Relaxed point defects in Sc2CuSi (P21/m)

Each is one defect in a periodic cell, named by the atoms that it adds and removes. Nearby atoms may have rearranged, and its site needn't be the most stable one. Unless it was free, the lattice is the bulk crystal's, which may come from another functional.

One Sc vacancy (Cu12Sc23Si12, net moment 6.2 μB), relaxed in r2SCAN+rVV10:
47
Lattice="5.4385 -7.8824 0.1516 -7.9524 0 6.46 -2.9247 -7.8824 -6.7631" pbc="T T T"
Cu 1.197 -12.773 -5.026
Si -2.86 -10.799 -4.76
Si -2.848 -6.902 -4.797
Sc -0.175 -14.805 -3.929
Sc -0.196 -10.664 -3.86
Sc -0.127 -6.934 -3.753
Sc -2.789 -12.943 -3.015
Sc -2.741 -5.012 -2.791
Sc 2.605 -8.755 -2.67
Sc -2.788 -8.725 -2.738
Si -5.552 -8.96 -2.224
Si -0.07 -12.803 -2.084
Si -0.157 -4.923 -1.78
Cu -4.123 -10.887 -1.734
Si -0.205 -8.851 -1.692
Cu -4.148 -14.808 -1.609
Cu 1.302 -10.875 -1.48
Cu 1.08 -6.891 -1.04
Sc -6.766 -6.921 -0.773
Sc -6.803 -10.884 -0.654
Cu -1.525 -6.87 -0.678
Sc -1.467 -11.029 -0.541
Sc -1.393 -2.807 -0.501
Sc 4.021 -6.913 -0.279
Sc -9.464 -8.859 0.162
Sc -4.033 -8.891 0.247
Sc -3.99 -5.05 0.207
Sc -4.07 -12.825 0.321
Sc 1.482 -9.047 0.496
Sc 1.489 -4.732 0.496
Cu -1.241 -8.844 1.003
Cu -1.226 -4.994 1.066
Cu -6.697 -8.857 1.204
Cu -6.75 -5.004 1.241
Si 0.136 -6.915 1.636
Cu -1.316 -1.006 1.582
Si -5.353 -6.92 1.707
Si -5.38 -3.073 1.729
Si -5.363 -10.816 1.857
Sc -2.612 -6.916 2.566
Sc -2.7 -3.154 2.617
Sc -2.667 -10.836 2.682
Sc -5.31 -0.959 3.559
Sc -5.347 -5.052 3.774
Si -2.586 -8.826 4.614
Si -2.597 -5.006 4.651
Cu -6.631 -2.92 4.938

One Cu vacancy (Cu11Sc24Si12, net moment 9.5 μB), relaxed in r2SCAN+rVV10:
47
Lattice="5.4385 -7.8824 0.1516 -7.9524 0 6.46 -2.9247 -7.8824 -6.7631" pbc="T T T"
Cu 1.219 -12.812 -5.148
Si -2.844 -10.815 -4.828
Si -2.849 -6.894 -4.818
Sc -0.174 -10.796 -3.91
Sc -0.167 -6.889 -3.912
Sc -0.13 -14.786 -3.819
Sc -2.741 -12.777 -2.842
Sc -2.794 -8.831 -2.849
Sc -2.787 -4.948 -2.847
Si -5.543 -8.916 -2.082
Si -0.102 -12.754 -1.939
Si -0.07 -8.85 -1.94
Si -0.085 -4.932 -1.924
Cu -4.136 -14.783 -1.645
Cu -4.159 -10.836 -1.574
Cu 1.285 -10.827 -1.431
Cu 1.292 -6.893 -1.426
Sc -6.773 -6.898 -0.676
Sc -6.86 -10.882 -0.625
Sc -1.436 -10.776 -0.482
Sc -1.432 -2.973 -0.473
Sc -1.349 -6.904 -0.432
Sc 4.037 -6.884 -0.328
Sc -9.454 -8.842 0.156
Sc -4.018 -12.828 0.313
Sc -4.04 -8.861 0.319
Sc -4.033 -4.938 0.302
Sc 1.416 -8.855 0.489
Sc 1.411 -4.939 0.498
Cu -6.713 -8.865 1.248
Cu -6.715 -4.927 1.231
Cu -1.285 -0.976 1.426
Cu -1.275 -8.87 1.481
Cu -1.266 -4.925 1.466
Si -5.357 -10.847 1.788
Si -5.356 -6.893 1.761
Si -5.361 -2.968 1.771
Si 0.096 -6.9 1.988
Sc -2.686 -10.866 2.703
Sc -2.693 -6.898 2.675
Sc -2.688 -2.966 2.689
Sc -5.272 -8.857 3.751
Sc -5.282 -4.933 3.751
Sc -5.262 -1.027 3.774
Si -2.592 -8.873 4.667
Si -2.577 -4.934 4.656
Cu -6.691 -2.966 5.053

One Si vacancy (Cu12Sc24Si11, net moment 10.4 μB), relaxed in r2SCAN+rVV10:
47
Lattice="5.4385 -7.8824 0.1516 -7.9524 0 6.46 -2.9247 -7.8824 -6.7631" pbc="T T T"
Cu 1.231 -12.819 -5.168
Si -2.835 -10.821 -4.809
Sc -0.161 -14.788 -3.901
Sc -0.173 -10.839 -3.887
Sc -0.103 -6.907 -3.877
Sc -2.751 -12.813 -2.856
Sc -2.763 -8.84 -2.856
Sc -2.759 -4.973 -2.852
Si -5.51 -8.861 -2.082
Si -0.074 -12.83 -1.93
Si -0.07 -8.876 -1.921
Si -0.068 -4.934 -1.924
Cu -4.172 -14.783 -1.572
Cu -4.147 -10.841 -1.606
Cu 1.296 -10.852 -1.453
Cu -4.184 -6.904 -1.546
Cu 1.286 -6.904 -1.393
Sc -6.838 -10.845 -0.633
Sc -6.902 -6.909 -0.595
Sc -1.416 -10.845 -0.48
Sc -1.425 -6.901 -0.488
Sc -1.398 -2.963 -0.489
Sc 4.045 -6.898 -0.308
Sc -9.454 -8.877 0.169
Sc -4.025 -12.815 0.324
Sc -4.024 -8.912 0.335
Sc -4.021 -4.901 0.332
Sc 1.428 -8.88 0.489
Sc 1.434 -4.92 0.491
Cu -6.71 -8.891 1.3
Cu -6.71 -4.934 1.293
Cu -1.27 -8.871 1.423
Cu -1.267 -4.918 1.42
Cu -1.279 -0.985 1.43
Si -5.354 -10.87 1.82
Si -5.343 -6.907 1.778
Si -5.368 -2.958 1.802
Si 0.091 -6.898 1.931
Sc -2.682 -10.853 2.704
Sc -2.667 -6.898 2.685
Sc -2.682 -2.959 2.717
Sc -5.259 -8.863 3.769
Sc -5.264 -4.943 3.768
Sc -5.269 -0.986 3.758
Si -2.586 -8.864 4.676
Si -2.584 -4.937 4.678
Cu -6.668 -2.958 5.026
